Relaxed structures: Tl(0001) on SiO2(101) (α-cristobalite structure)

The metal film is strained to fit the substrate, and the learned potential PET-MAD placed it. DFT then relaxed the substrate's upper half and the film's two nearest planes, with the rest of the film rigid.

The substrate's slab alone (64 O and 32 Si atoms), relaxed in r2SCAN+rVV10:
96
Lattice="-8.3358 4.8969 0 -8.3358 -4.8969 0 0 0 36.2167" pbc="T T F"
O -5.527 -2.091 5.5
O -5.527 2.805 5.5
O -7.74 -3.398 6.55
O -7.74 1.498 6.55
Si -6.161 -3.111 6.639
Si -6.161 1.785 6.639
Si -13.265 -1.136 6.72
Si -4.929 -1.136 6.72
O -13.737 0.38 6.678
O -5.401 0.38 6.678
O -11.669 -1.141 6.838
O -3.333 -1.141 6.838
O -9.18 -0.573 7.425
O -9.18 4.324 7.425
Si -8.752 -3.938 7.697
O -10.084 -3.034 7.692
Si -8.752 0.959 7.697
O -10.084 1.863 7.692
Si -10.458 -1.474 7.845
Si -10.458 3.423 7.845
O -5.673 -2.089 7.857
O -5.673 2.808 7.857
O -7.99 -3.81 9.103
O -7.99 1.087 9.103
O -10.878 -1.165 9.364
O -2.543 -1.165 9.364
O -14.089 1.016 10.438
O -5.753 1.016 10.438
Si -7.338 -4.156 10.53
Si -7.338 0.741 10.53
Si -11.242 -1.03 10.929
Si -2.906 -1.03 10.929
O -7.6 -0.81 10.88
O -7.6 4.087 10.88
O -11.613 0.513 11.217
O -3.277 0.513 11.217
O -12.52 -1.937 11.312
O -4.184 -1.937 11.312
Si -12.93 1.408 11.488
Si -4.594 1.409 11.488
O -8.035 -3.247 11.67
O -8.035 1.65 11.67
O -9.984 -1.459 11.833
O -9.984 3.438 11.833
Si -8.396 -1.706 11.965
Si -8.396 3.191 11.965
O -13.508 1.172 12.992
O -5.172 1.172 12.992
O -7.939 -1.307 13.455
O -7.939 3.59 13.455
Si -12.917 1.208 14.498
Si -4.582 1.208 14.498
O -11.418 1.696 14.48
O -3.082 1.696 14.48
O -9.147 -4.096 14.552
O -9.147 0.801 14.552
Si -8.606 -0.679 14.788
Si -8.606 4.218 14.788
O -13.104 -0.277 15.167
O -4.768 -0.277 15.167
O -5.577 -2.76 15.43
O -9.832 -1.533 15.372
O -5.577 2.137 15.43
O -9.832 3.364 15.372
Si -10.075 -3.151 15.55
Si -10.075 1.746 15.55
Si -14.173 -1.246 15.826
Si -5.837 -1.246 15.826
O -7.341 -0.722 15.853
O -7.341 4.174 15.853
O -8.715 -3.24 16.751
O -11.127 1.276 16.815
O -2.791 1.276 16.815
O -8.715 1.657 16.751
O -13.942 -1.197 17.573
O -5.606 -1.197 17.573
Si -8.457 -3.145 18.285
Si -8.457 1.752 18.285
Si -11.161 0.962 18.367
Si -2.825 0.962 18.367
O -7.16 -4.058 18.737
O -11.534 -0.593 18.685
O -3.198 -0.593 18.685
O -7.16 0.839 18.737
O -8.049 -1.647 18.809
Si -15.121 -0.697 18.792
Si -6.785 -0.697 18.792
O -8.049 3.25 18.809
Si -12.803 -1.53 18.854
Si -4.467 -1.53 18.854
O -12.397 1.84 19.009
O -4.061 1.84 19.009
O -9.776 -3.598 19.136
O -9.776 1.298 19.136
O -13.958 -1.042 19.896
O -5.622 -1.042 19.896

The strained film alone (28 Tl atoms), relaxed in r2SCAN+rVV10:
28
Lattice="-8.3358 4.8969 0 -8.3358 -4.8969 0 0 0 36.2167" pbc="T T F"
Tl -9.735 -3.419 21.927
Tl -3.781 -1.32 21.927
Tl -7.353 -0.621 21.927
Tl -10.926 0.079 21.927
Tl -14.498 0.778 21.927
Tl -4.972 2.177 21.927
Tl -8.544 2.877 21.927
Tl -7.736 -2.696 24.489
Tl -11.308 -1.996 24.489
Tl -1.781 -0.597 24.489
Tl -5.354 0.102 24.489
Tl -8.926 0.802 24.489
Tl -12.499 1.501 24.489
Tl -6.544 3.6 24.489
Tl -9.74 -3.418 26.916
Tl -3.786 -1.319 26.916
Tl -7.359 -0.619 26.916
Tl -10.931 0.08 26.916
Tl -14.504 0.78 26.916
Tl -4.977 2.179 26.916
Tl -8.55 2.879 26.916
Tl -7.756 -2.718 29.675
Tl -11.328 -2.018 29.675
Tl -1.802 -0.619 29.675
Tl -5.374 0.08 29.675
Tl -8.947 0.78 29.675
Tl -12.519 1.479 29.675
Tl -6.565 3.578 29.675
